Relaxed structures from a DFT study of C at the (11-23)[1-100] symmetric tilt grain boundary in hcp Ru

They can include metastable forms and reference structures, such as a clean host or a free molecule. Learned potentials proposed many of the starting structures, and made any amorphous part.

A periodic cell (CRu156), relaxed in r2SCAN with the first 21 atoms held:
157
Lattice="7.0255 -5.8839 0 7.0255 5.8839 0 0 0 26.038" pbc="T T T"
Ru 4.684 -3.165 0
Ru 9.367 -3.165 0
Ru 7.025 2.719 0
Ru 1.209 0.243 0.578
Ru 5.892 0.243 0.578
Ru 10.576 0.243 0.578
Ru 6.915 -2.147 1.208
Ru 4.573 3.737 1.208
Ru 9.257 3.737 1.208
Ru 6.079 -4.632 1.687
Ru 3.737 1.252 1.687
Ru 8.42 1.252 1.687
Ru 7.972 -4.632 24.351
Ru 5.631 1.252 24.351
Ru 10.314 1.252 24.351
Ru 7.135 -2.147 24.83
Ru 4.794 3.737 24.83
Ru 9.478 3.737 24.83
Ru 3.475 0.243 25.46
Ru 8.159 0.243 25.46
Ru 12.842 0.243 25.46
Ru 4.516 -1.293 2.029
Ru 9.199 -1.293 2.027
Ru 6.858 4.591 2.028
Ru 8.4 -3.76 2.553
Ru 6.058 2.124 2.553
Ru 10.742 2.124 2.553
Ru 2.166 -0.335 3.074
Ru 6.85 -0.334 3.075
Ru 11.534 -0.334 3.073
Ru 6.061 -2.789 3.588
Ru 3.719 3.095 3.587
Ru 8.402 3.094 3.588
Ru 6.86 -5.28 4.07
Ru 4.519 0.602 4.071
Ru 9.202 0.604 4.071
Ru 3.724 -1.882 4.532
Ru 8.408 -1.878 4.53
Ru 6.067 4.005 4.531
Ru 2.163 1.538 5.021
Ru 6.845 1.538 5.024
Ru 11.53 1.538 5.022
Ru 1.388 -0.933 5.517
Ru 6.07 -0.934 5.519
Ru 10.754 -0.932 5.517
Ru 6.855 -3.411 6.007
Ru 4.513 2.472 6.004
Ru 9.195 2.472 6.007
Ru 3.721 -0.009 6.494
Ru 8.404 -0.008 6.496
Ru 13.088 -0.004 6.493
Ru 4.511 -2.489 6.985
Ru 9.195 -2.487 6.982
Ru 6.856 3.396 6.985
Ru 1.386 0.917 7.467
Ru 6.07 0.919 7.476
Ru 10.751 0.916 7.473
Ru 2.163 -1.557 7.968
Ru 11.528 -1.551 7.965
Ru 6.841 -1.547 7.972
Ru 3.722 1.86 8.449
Ru 6.065 -4.019 8.463
Ru 8.408 1.859 8.466
Ru 4.517 -0.625 8.921
Ru 9.197 -0.615 8.92
Ru 6.861 5.266 8.922
Ru 3.72 -3.109 9.408
Ru 8.397 -3.108 9.393
Ru 6.061 2.783 9.396
Ru 2.164 0.31 9.909
Ru 6.846 0.317 9.925
Ru 11.534 0.319 9.911
Ru 10.733 -2.147 10.431
Ru 8.403 3.737 10.445
Ru 6.057 -2.14 10.459
Ru 4.52 1.274 10.934
Ru 6.86 -4.607 10.969
Ru 9.207 1.27 10.975
Ru 3.728 -1.265 11.319
Ru 8.406 -1.256 11.311
Ru 6.08 4.641 11.31
Ru 9.239 -3.764 11.737
Ru 4.572 -3.751 11.801
Ru 6.901 2.142 11.792
Ru 1.227 -0.282 12.404
Ru 5.884 -0.251 12.437
Ru 10.619 -0.266 12.368
Ru 4.687 3.092 12.847
Ru 7.054 -2.74 13.036
Ru 9.386 3.135 13.035
Ru 3.473 -0.326 13.612
Ru 8.196 -0.227 13.557
Ru 12.872 -0.205 13.583
Ru 9.369 -3.838 14.134
Ru 4.785 -3.747 14.226
Ru 7.205 2.133 14.22
Ru 5.646 -1.307 14.699
Ru 10.283 -1.165 14.708
C 4.055 2.897 14.684
Ru 7.976 4.643 14.704
Ru 7.159 -4.569 15.113
Ru 4.935 1.156 15.104
Ru 9.507 1.339 15.098
Ru 3.312 -2.133 15.595
Ru 7.985 -2.122 15.593
Ru 5.707 3.772 15.579
Ru 2.5 0.296 16.125
Ru 7.202 0.332 16.104
Ru 11.891 0.345 16.12
Ru 5.638 -3.094 16.645
Ru 10.299 -3.11 16.648
Ru 7.98 2.804 16.628
Ru 4.853 -0.61 17.098
Ru 9.529 -0.607 17.13
Ru 7.193 5.293 17.121
Ru 7.993 -4.008 17.573
Ru 5.654 1.868 17.598
Ru 10.327 1.871 17.583
Ru 2.526 -1.541 18.07
Ru 7.203 -1.537 18.07
Ru 11.889 -1.54 18.073
Ru 3.296 0.932 18.556
Ru 7.977 0.93 18.562
Ru 12.661 0.923 18.569
Ru 4.853 -2.488 19.063
Ru 9.536 -2.472 19.063
Ru 7.197 3.406 19.055
Ru 0.964 0.003 19.546
Ru 5.642 0 19.54
Ru 10.333 -0.005 19.546
Ru 7.194 -3.403 20.029
Ru 4.854 2.478 20.033
Ru 9.537 2.474 20.033
Ru 3.297 -0.929 20.522
Ru 7.978 -0.927 20.518
Ru 12.666 -0.925 20.522
Ru 2.524 1.545 21.015
Ru 7.205 1.546 21.014
Ru 11.889 1.545 21.018
Ru 5.644 -1.871 21.514
Ru 10.326 -1.873 21.508
Ru 7.984 4.014 21.509
Ru 7.191 -5.275 21.968
Ru 4.85 0.607 21.966
Ru 9.533 0.609 21.968
Ru 7.992 -2.785 22.449
Ru 5.649 3.098 22.451
Ru 10.333 3.1 22.451
Ru 2.519 -0.332 22.964
Ru 7.204 -0.331 22.964
Ru 11.887 -0.332 22.963
Ru 5.65 -3.756 23.487
Ru 3.31 2.126 23.485
Ru 7.992 2.127 23.485
Ru 4.852 -1.293 24.014
Ru 9.536 -1.292 24.013
Ru 7.194 4.592 24.015

A periodic cell (CRu156), relaxed in r2SCAN with the first 21 atoms held:
157
Lattice="7.0255 -5.8839 0 7.0255 5.8839 0 0 0 26.038" pbc="T T T"
Ru 4.684 -3.165 0
Ru 9.367 -3.165 0
Ru 7.025 2.719 0
Ru 1.209 0.243 0.578
Ru 5.892 0.243 0.578
Ru 10.576 0.243 0.578
Ru 6.915 -2.147 1.208
Ru 4.573 3.737 1.208
Ru 9.257 3.737 1.208
Ru 6.079 -4.632 1.687
Ru 3.737 1.252 1.687
Ru 8.42 1.252 1.687
Ru 7.972 -4.632 24.351
Ru 5.631 1.252 24.351
Ru 10.314 1.252 24.351
Ru 7.135 -2.147 24.83
Ru 4.794 3.737 24.83
Ru 9.478 3.737 24.83
Ru 3.475 0.243 25.46
Ru 8.159 0.243 25.46
Ru 12.842 0.243 25.46
Ru 4.517 -1.297 2.029
Ru 9.201 -1.296 2.029
Ru 6.859 4.588 2.028
Ru 8.4 -3.764 2.554
Ru 6.059 2.12 2.553
Ru 10.742 2.119 2.554
Ru 2.169 -0.34 3.074
Ru 6.853 -0.34 3.074
Ru 11.536 -0.341 3.075
Ru 6.063 -2.796 3.586
Ru 3.721 3.087 3.588
Ru 8.405 3.088 3.589
Ru 6.863 -5.292 4.07
Ru 4.521 0.595 4.069
Ru 9.205 0.595 4.07
Ru 3.727 -1.89 4.532
Ru 8.412 -1.891 4.533
Ru 6.069 3.993 4.534
Ru 2.165 1.526 5.025
Ru 6.851 1.526 5.022
Ru 11.534 1.523 5.022
Ru 1.39 -0.945 5.517
Ru 6.074 -0.943 5.515
Ru 10.758 -0.946 5.521
Ru 6.86 -3.426 6.003
Ru 4.516 2.459 6.007
Ru 9.2 2.459 6.008
Ru 3.724 -0.022 6.493
Ru 8.41 -0.023 6.496
Ru 13.093 -0.025 6.495
Ru 4.517 -2.506 6.98
Ru 9.202 -2.504 6.988
Ru 6.858 3.379 6.988
Ru 1.391 0.898 7.478
Ru 6.075 0.901 7.468
Ru 10.759 0.893 7.471
Ru 2.165 -1.57 7.969
Ru 6.852 -1.573 7.959
Ru 11.533 -1.579 7.974
Ru 6.069 -4.049 8.445
Ru 3.732 1.839 8.47
Ru 8.414 1.849 8.463
Ru 4.525 -0.64 8.907
Ru 9.207 -0.64 8.93
Ru 6.862 5.246 8.929
Ru 8.413 -3.13 9.412
Ru 10.748 2.741 9.398
Ru 6.071 2.759 9.413
Ru 2.169 0.293 9.914
Ru 6.862 0.297 9.888
Ru 11.537 0.291 9.913
Ru 6.069 -2.183 10.422
Ru 10.745 -2.172 10.452
Ru 8.403 3.726 10.453
Ru 6.85 -4.643 10.944
Ru 4.527 1.223 10.984
Ru 9.2 1.265 10.975
Ru 3.774 -1.307 11.262
Ru 8.396 -1.275 11.319
Ru 6.065 4.597 11.32
Ru 4.575 -3.787 11.799
Ru 9.254 -3.789 11.797
Ru 6.922 2.102 11.808
Ru 5.989 -0.361 12.268
Ru 1.171 -0.266 12.429
Ru 10.568 -0.286 12.407
Ru 7.043 -2.821 12.989
Ru 4.689 3.153 13.029
Ru 9.376 3.195 12.996
Ru 3.494 -0.041 13.352
Ru 8.111 -0.279 13.638
Ru 12.822 -0.216 13.581
Ru 4.778 -3.735 14.222
Ru 9.443 -3.625 14.219
Ru 7.126 2.179 14.218
Ru 5.731 -1.24 14.621
Ru 10.321 -1.222 14.711
Ru 7.918 4.629 14.685
Ru 9.521 1.277 15.018
Ru 4.867 1.43 15.05
Ru 7.191 -4.577 15.063
C 4.042 -0.412 15.208
Ru 3.246 -2.201 15.62
Ru 7.978 -2.093 15.597
Ru 5.658 3.812 15.598
Ru 2.433 0.386 16.101
Ru 7.217 0.373 16.114
Ru 11.882 0.359 16.113
Ru 5.661 -3.094 16.619
Ru 10.322 -3.047 16.644
Ru 7.999 2.812 16.624
Ru 4.875 -0.61 17.144
Ru 9.523 -0.582 17.113
Ru 7.193 5.304 17.102
Ru 7.967 -3.966 17.593
Ru 5.637 1.901 17.584
Ru 10.317 1.896 17.557
Ru 2.502 -1.526 18.093
Ru 7.188 -1.514 18.071
Ru 11.884 -1.519 18.069
Ru 3.286 0.95 18.568
Ru 7.973 0.95 18.563
Ru 12.656 0.946 18.559
Ru 4.849 -2.457 19.042
Ru 7.191 3.425 19.048
Ru 9.535 -2.463 19.055
Ru 0.955 0.021 19.543
Ru 10.325 0.014 19.545
Ru 5.644 0.025 19.552
Ru 7.189 -3.387 20.035
Ru 4.849 2.491 20.033
Ru 9.537 2.494 20.029
Ru 3.291 -0.912 20.522
Ru 7.977 -0.908 20.519
Ru 12.658 -0.914 20.52
Ru 2.516 1.556 21.017
Ru 7.203 1.559 21.017
Ru 11.886 1.555 21.017
Ru 5.637 -1.861 21.506
Ru 10.323 -1.859 21.51
Ru 7.982 4.024 21.507
Ru 7.188 -5.265 21.966
Ru 4.846 0.618 21.968
Ru 9.53 0.619 21.968
Ru 10.331 3.105 22.448
Ru 7.99 -2.778 22.451
Ru 5.646 3.109 22.451
Ru 2.518 -0.325 22.965
Ru 7.201 -0.325 22.962
Ru 11.885 -0.323 22.966
Ru 5.65 -3.752 23.485
Ru 3.306 2.133 23.485
Ru 7.991 2.132 23.486
Ru 4.851 -1.289 24.014
Ru 9.536 -1.287 24.017
Ru 7.193 4.595 24.014

A periodic cell (CRu156), relaxed in r2SCAN with the first 21 atoms held:
157
Lattice="7.0255 -5.8839 0 7.0255 5.8839 0 0 0 26.038" pbc="T T T"
Ru 4.684 -3.165 0
Ru 9.367 -3.165 0
Ru 7.025 2.719 0
Ru 1.209 0.243 0.578
Ru 5.892 0.243 0.578
Ru 10.576 0.243 0.578
Ru 6.915 -2.147 1.208
Ru 4.573 3.737 1.208
Ru 9.257 3.737 1.208
Ru 6.079 -4.632 1.687
Ru 3.737 1.252 1.687
Ru 8.42 1.252 1.687
Ru 7.972 -4.632 24.351
Ru 5.631 1.252 24.351
Ru 10.314 1.252 24.351
Ru 7.135 -2.147 24.83
Ru 4.794 3.737 24.83
Ru 9.478 3.737 24.83
Ru 3.475 0.243 25.46
Ru 8.159 0.243 25.46
Ru 12.842 0.243 25.46
Ru 4.515 -1.294 2.029
Ru 9.199 -1.294 2.029
Ru 6.856 4.59 2.028
Ru 8.398 -3.761 2.555
Ru 6.056 2.123 2.554
Ru 10.741 2.123 2.554
Ru 2.164 -0.336 3.075
Ru 6.848 -0.336 3.075
Ru 11.532 -0.336 3.075
Ru 6.058 -2.791 3.589
Ru 3.716 3.093 3.589
Ru 8.399 3.094 3.589
Ru 6.856 -5.282 4.072
Ru 4.515 0.601 4.072
Ru 9.198 0.602 4.071
Ru 3.721 -1.882 4.532
Ru 8.404 -1.882 4.534
Ru 6.062 4.002 4.533
Ru 2.158 1.535 5.025
Ru 6.842 1.534 5.024
Ru 11.525 1.535 5.024
Ru 1.382 -0.935 5.519
Ru 6.066 -0.936 5.52
Ru 10.749 -0.936 5.519
Ru 6.848 -3.415 6.01
Ru 4.506 2.469 6.008
Ru 9.19 2.47 6.008
Ru 3.715 -0.012 6.498
Ru 8.398 -0.011 6.497
Ru 13.082 -0.011 6.497
Ru 4.507 -2.492 6.987
Ru 9.188 -2.492 6.989
Ru 6.848 3.393 6.986
Ru 1.379 0.914 7.475
Ru 6.062 0.912 7.472
Ru 10.746 0.914 7.472
Ru 2.154 -1.554 7.969
Ru 6.836 -1.559 7.974
Ru 11.519 -1.557 7.97
Ru 6.058 -4.028 8.466
Ru 3.714 1.858 8.463
Ru 8.399 1.856 8.462
Ru 4.507 -0.623 8.927
Ru 9.193 -0.624 8.923
Ru 6.852 5.258 8.92
Ru 8.391 -3.116 9.413
Ru 6.052 2.766 9.404
Ru 10.736 2.77 9.402
Ru 2.154 0.315 9.918
Ru 6.839 0.314 9.913
Ru 11.523 0.307 9.907
Ru 10.728 -2.15 10.446
Ru 6.045 -2.143 10.447
Ru 8.391 3.737 10.44
Ru 6.849 -4.611 10.984
Ru 4.502 1.272 10.966
Ru 9.19 1.271 10.965
Ru 3.711 -1.262 11.317
Ru 8.4 -1.266 11.313
Ru 6.063 4.608 11.297
Ru 4.553 -3.763 11.774
Ru 9.242 -3.764 11.804
Ru 6.911 2.125 11.786
Ru 1.214 -0.287 12.399
Ru 5.896 -0.257 12.397
Ru 10.565 -0.282 12.386
Ru 7.029 -2.701 13.004
Ru 4.704 3.127 13.022
Ru 9.359 3.137 13.01
Ru 12.816 -0.286 13.54
Ru 3.48 -0.242 13.58
Ru 8.152 -0.222 13.572
Ru 4.755 -3.714 14.146
Ru 9.504 -3.72 14.225
Ru 7.107 2.153 14.208
Ru 5.622 -1.252 14.694
Ru 10.304 -1.258 14.658
Ru 7.969 4.605 14.671
Ru 7.234 -4.623 14.845
Ru 4.843 1.297 15.066
Ru 9.531 1.295 15.063
Ru 3.318 -2.125 15.563
Ru 8.002 -2.101 15.559
Ru 5.641 3.749 15.569
Ru 2.548 0.324 16.073
Ru 7.191 0.34 16.097
Ru 11.765 0.322 16.057
Ru 10.325 -3.095 16.625
Ru 5.592 -3.011 16.59
Ru 7.987 2.766 16.603
C 6.484 -4.801 16.657
Ru 4.838 -0.571 17.106
Ru 9.527 -0.598 17.091
Ru 7.25 5.186 17.139
Ru 8.06 -3.979 17.584
Ru 5.641 1.876 17.562
Ru 10.293 1.891 17.575
Ru 11.875 -1.558 18.067
Ru 2.511 -1.534 18.061
Ru 7.201 -1.524 18.058
Ru 3.288 0.943 18.548
Ru 7.976 0.931 18.554
Ru 12.641 0.919 18.594
Ru 7.2 3.404 19.047
Ru 4.85 -2.469 19.054
Ru 9.551 -2.442 19.067
Ru 5.646 0.003 19.537
Ru 10.339 0.009 19.528
Ru 0.978 -0.002 19.569
Ru 7.2 -3.398 20.038
Ru 4.857 2.483 20.029
Ru 9.535 2.483 20.029
Ru 3.298 -0.922 20.516
Ru 7.977 -0.927 20.513
Ru 12.663 -0.917 20.508
Ru 7.206 1.539 21.012
Ru 2.525 1.551 21.016
Ru 11.887 1.556 21.025
Ru 5.644 -1.87 21.506
Ru 10.329 -1.867 21.512
Ru 7.982 4.017 21.511
Ru 7.192 -5.27 21.971
Ru 4.851 0.61 21.965
Ru 9.532 0.614 21.961
Ru 10.331 3.103 22.45
Ru 7.994 -2.781 22.453
Ru 5.652 3.098 22.453
Ru 2.52 -0.328 22.96
Ru 7.203 -0.329 22.962
Ru 11.888 -0.331 22.961
Ru 5.65 -3.756 23.486
Ru 3.31 2.131 23.483
Ru 7.992 2.128 23.485
Ru 4.853 -1.289 24.014
Ru 9.535 -1.291 24.015
Ru 7.193 4.591 24.012

A periodic cell (CRu156), relaxed in r2SCAN with the first 21 atoms held:
157
Lattice="7.0255 -5.8839 0 7.0255 5.8839 0 0 0 26.038" pbc="T T T"
Ru 4.684 -3.165 0
Ru 9.367 -3.165 0
Ru 7.025 2.719 0
Ru 1.209 0.243 0.578
Ru 5.892 0.243 0.578
Ru 10.576 0.243 0.578
Ru 6.915 -2.147 1.208
Ru 4.573 3.737 1.208
Ru 9.257 3.737 1.208
Ru 6.079 -4.632 1.687
Ru 3.737 1.252 1.687
Ru 8.42 1.252 1.687
Ru 7.972 -4.632 24.351
Ru 5.631 1.252 24.351
Ru 10.314 1.252 24.351
Ru 7.135 -2.147 24.83
Ru 4.794 3.737 24.83
Ru 9.478 3.737 24.83
Ru 3.475 0.243 25.46
Ru 8.159 0.243 25.46
Ru 12.842 0.243 25.46
Ru 4.517 -1.29 2.029
Ru 9.2 -1.29 2.027
Ru 6.858 4.595 2.028
Ru 8.401 -3.758 2.555
Ru 6.061 2.131 2.553
Ru 10.743 2.128 2.553
Ru 2.167 -0.329 3.072
Ru 6.852 -0.329 3.07
Ru 11.536 -0.327 3.075
Ru 6.064 -2.784 3.59
Ru 3.72 3.102 3.592
Ru 8.404 3.102 3.59
Ru 6.863 -5.276 4.069
Ru 4.516 0.615 4.072
Ru 9.206 0.611 4.071
Ru 3.725 -1.867 4.534
Ru 8.411 -1.868 4.528
Ru 6.071 4.013 4.532
Ru 2.161 1.55 5.023
Ru 6.85 1.545 5.025
Ru 11.533 1.551 5.021
Ru 1.391 -0.928 5.516
Ru 6.067 -0.91 5.498
Ru 10.761 -0.919 5.519
Ru 6.855 -3.395 6.018
Ru 4.515 2.487 6.01
Ru 9.196 2.479 6.014
Ru 3.719 0.007 6.498
Ru 8.412 0.011 6.489
Ru 13.095 0.006 6.499
Ru 4.524 -2.466 6.998
Ru 9.217 -2.482 6.964
Ru 6.861 3.41 6.989
Ru 1.397 0.931 7.483
Ru 6.071 0.947 7.472
Ru 10.771 0.961 7.467
Ru 6.806 -1.556 7.908
Ru 2.164 -1.538 7.978
Ru 11.527 -1.524 7.983
Ru 6.056 -4.029 8.475
Ru 3.722 1.884 8.471
Ru 8.409 1.889 8.47
Ru 4.487 -0.592 8.935
Ru 9.299 -0.58 8.925
Ru 6.866 5.279 8.94
Ru 8.449 -3.178 9.401
Ru 3.724 -3.084 9.437
Ru 6.062 2.823 9.4
C 7.64 -1.351 9.743
Ru 11.527 0.333 9.944
Ru 2.168 0.309 9.953
Ru 6.796 0.427 10
Ru 5.959 -2.138 10.504
Ru 10.787 -2.147 10.479
Ru 8.394 3.768 10.461
Ru 6.849 -4.6 11.014
Ru 4.54 1.309 10.975
Ru 9.213 1.334 10.992
Ru 6.076 4.645 11.335
Ru 3.728 -1.245 11.357
Ru 8.518 -1.357 11.473
Ru 9.302 -3.787 11.849
Ru 6.912 2.186 11.819
Ru 4.555 -3.751 11.855
Ru 1.194 -0.25 12.459
Ru 5.847 -0.189 12.522
Ru 10.551 -0.215 12.492
Ru 9.338 3.146 13.027
Ru 4.675 3.158 13.035
Ru 7.038 -2.746 13.091
Ru 3.438 -0.283 13.646
Ru 12.832 -0.266 13.613
Ru 8.107 -0.268 13.669
Ru 7.127 2.125 14.248
Ru 4.79 -3.759 14.255
Ru 9.465 -3.76 14.258
Ru 5.621 -1.269 14.736
Ru 10.309 -1.27 14.73
Ru 7.967 4.619 14.726
Ru 7.176 -4.61 15.077
Ru 4.841 1.263 15.063
Ru 9.522 1.266 15.069
Ru 3.294 -2.151 15.595
Ru 7.982 -2.146 15.601
Ru 5.639 3.737 15.594
Ru 2.507 0.312 16.127
Ru 7.185 0.318 16.137
Ru 11.876 0.313 16.121
Ru 5.638 -3.114 16.64
Ru 10.322 -3.115 16.635
Ru 7.978 2.771 16.631
Ru 4.837 -0.624 17.117
Ru 9.525 -0.623 17.116
Ru 7.181 5.258 17.117
Ru 7.976 -4.026 17.581
Ru 5.631 1.861 17.575
Ru 10.317 1.858 17.576
Ru 2.512 -1.559 18.069
Ru 7.197 -1.557 18.072
Ru 11.879 -1.556 18.069
Ru 3.288 0.914 18.567
Ru 7.973 0.914 18.566
Ru 12.656 0.913 18.564
Ru 4.846 -2.491 19.055
Ru 9.53 -2.492 19.053
Ru 7.189 3.393 19.053
Ru 0.955 -0.011 19.542
Ru 5.638 -0.01 19.543
Ru 10.322 -0.011 19.542
Ru 7.189 -3.415 20.032
Ru 4.848 2.469 20.03
Ru 9.532 2.469 20.031
Ru 3.291 -0.935 20.52
Ru 7.974 -0.935 20.521
Ru 12.658 -0.936 20.52
Ru 2.516 1.534 21.016
Ru 7.2 1.535 21.015
Ru 11.884 1.534 21.015
Ru 5.639 -1.88 21.507
Ru 10.323 -1.88 21.506
Ru 7.981 4.003 21.506
Ru 7.187 -5.282 21.967
Ru 4.845 0.602 21.968
Ru 9.529 0.602 21.967
Ru 7.987 -2.789 22.45
Ru 5.645 3.094 22.45
Ru 10.329 3.094 22.45
Ru 2.516 -0.336 22.963
Ru 7.2 -0.336 22.964
Ru 11.883 -0.336 22.964
Ru 5.65 -3.76 23.485
Ru 3.308 2.123 23.486
Ru 7.992 2.124 23.486
Ru 4.85 -1.295 24.012
Ru 9.534 -1.295 24.012
Ru 7.192 4.589 24.011

A periodic cell (CRu156), relaxed in r2SCAN with the first 21 atoms held:
157
Lattice="7.0255 -5.8839 0 7.0255 5.8839 0 0 0 26.038" pbc="T T T"
Ru 4.684 -3.165 0
Ru 9.367 -3.165 0
Ru 7.025 2.719 0
Ru 1.209 0.243 0.578
Ru 5.892 0.243 0.578
Ru 10.576 0.243 0.578
Ru 6.915 -2.147 1.208
Ru 4.573 3.737 1.208
Ru 9.257 3.737 1.208
Ru 6.079 -4.632 1.687
Ru 3.737 1.252 1.687
Ru 8.42 1.252 1.687
Ru 7.972 -4.632 24.351
Ru 5.631 1.252 24.351
Ru 10.314 1.252 24.351
Ru 7.135 -2.147 24.83
Ru 4.794 3.737 24.83
Ru 9.478 3.737 24.83
Ru 3.475 0.243 25.46
Ru 8.159 0.243 25.46
Ru 12.842 0.243 25.46
Ru 4.514 -1.293 2.025
Ru 9.198 -1.292 2.023
Ru 6.856 4.594 2.028
Ru 8.402 -3.76 2.556
Ru 6.056 2.127 2.558
Ru 10.74 2.126 2.556
Ru 2.167 -0.337 3.072
Ru 6.844 -0.331 3.074
Ru 11.536 -0.333 3.072
Ru 6.054 -2.785 3.59
Ru 3.718 3.099 3.583
Ru 8.403 3.094 3.589
Ru 6.861 -5.276 4.068
Ru 4.512 0.605 4.072
Ru 9.199 0.602 4.073
Ru 3.722 -1.882 4.53
Ru 8.398 -1.867 4.51
Ru 6.068 4.011 4.529
Ru 2.156 1.547 5.037
Ru 6.845 1.54 5.029
Ru 11.524 1.535 5.03
Ru 1.387 -0.933 5.523
Ru 6.064 -0.929 5.522
Ru 10.756 -0.93 5.508
Ru 6.858 -3.405 6.015
Ru 4.526 2.465 5.981
Ru 9.194 2.473 6.011
Ru 3.721 -0.005 6.51
Ru 8.399 0 6.497
Ru 13.097 0.02 6.487
Ru 9.16 -2.509 6.932
Ru 4.504 -2.486 6.996
Ru 6.842 3.405 7.003
Ru 1.363 0.89 7.481
Ru 6.055 0.923 7.482
Ru 10.747 0.935 7.482
Ru 2.157 -1.549 7.988
Ru 6.804 -1.538 7.973
Ru 11.611 -1.517 7.957
Ru 6.055 -4.014 8.478
Ru 3.779 1.769 8.45
Ru 8.392 1.891 8.466
C 9.979 -2.332 8.79
Ru 6.847 5.253 8.944
Ru 4.513 -0.648 8.962
Ru 9.146 -0.527 8.998
Ru 10.732 2.777 9.423
Ru 8.282 -3.141 9.476
Ru 6.084 2.762 9.453
Ru 6.854 0.316 9.949
Ru 2.153 0.302 9.952
Ru 11.543 0.347 9.954
Ru 6.055 -2.145 10.466
Ru 8.391 3.743 10.472
Ru 10.764 -2.131 10.61
Ru 6.84 -4.631 11.046
Ru 4.503 1.255 11.042
Ru 9.192 1.278 10.973
Ru 6.059 4.619 11.345
Ru 3.706 -1.26 11.352
Ru 8.368 -1.254 11.409
Ru 4.555 -3.737 11.822
Ru 6.922 2.12 11.832
Ru 9.228 -3.779 11.865
Ru 5.915 -0.286 12.429
Ru 10.581 -0.254 12.438
Ru 1.213 -0.286 12.456
Ru 7.003 -2.752 13.046
Ru 4.742 3.138 13.114
Ru 9.374 3.14 13.053
Ru 12.837 -0.256 13.63
Ru 3.485 -0.247 13.615
Ru 8.155 -0.251 13.657
Ru 4.786 -3.739 14.245
Ru 9.492 -3.727 14.247
Ru 7.128 2.153 14.248
Ru 5.636 -1.249 14.724
Ru 10.327 -1.247 14.722
Ru 7.977 4.628 14.73
Ru 7.2 -4.599 15.071
Ru 4.852 1.29 15.084
Ru 9.539 1.291 15.089
Ru 3.314 -2.127 15.601
Ru 7.998 -2.128 15.594
Ru 5.66 3.755 15.615
Ru 2.52 0.334 16.118
Ru 7.198 0.333 16.126
Ru 11.889 0.335 16.12
Ru 5.653 -3.094 16.628
Ru 10.335 -3.091 16.64
Ru 7.991 2.789 16.637
Ru 4.852 -0.609 17.117
Ru 9.537 -0.607 17.113
Ru 7.196 5.279 17.118
Ru 7.988 -4.009 17.578
Ru 5.645 1.876 17.584
Ru 10.33 1.874 17.579
Ru 2.523 -1.542 18.07
Ru 7.208 -1.543 18.068
Ru 11.89 -1.54 18.074
Ru 3.298 0.927 18.563
Ru 7.983 0.927 18.564
Ru 12.666 0.928 18.563
Ru 4.858 -2.478 19.053
Ru 9.54 -2.477 19.055
Ru 7.199 3.406 19.056
Ru 0.964 0.002 19.543
Ru 5.648 0.001 19.544
Ru 10.331 0.003 19.544
Ru 7.198 -3.404 20.031
Ru 4.856 2.479 20.033
Ru 9.54 2.48 20.031
Ru 3.299 -0.926 20.52
Ru 7.981 -0.925 20.52
Ru 12.666 -0.925 20.522
Ru 2.523 1.544 21.015
Ru 7.207 1.545 21.016
Ru 11.891 1.545 21.015
Ru 5.645 -1.873 21.506
Ru 10.328 -1.872 21.508
Ru 7.986 4.013 21.508
Ru 7.193 -5.274 21.967
Ru 4.851 0.609 21.967
Ru 9.534 0.61 21.967
Ru 7.992 -2.784 22.45
Ru 5.65 3.1 22.45
Ru 10.334 3.1 22.45
Ru 2.52 -0.331 22.963
Ru 7.203 -0.331 22.964
Ru 11.887 -0.331 22.964
Ru 5.651 -3.756 23.485
Ru 3.31 2.127 23.485
Ru 7.994 2.127 23.485
Ru 4.853 -1.291 24.013
Ru 9.536 -1.292 24.014
Ru 7.194 4.592 24.013
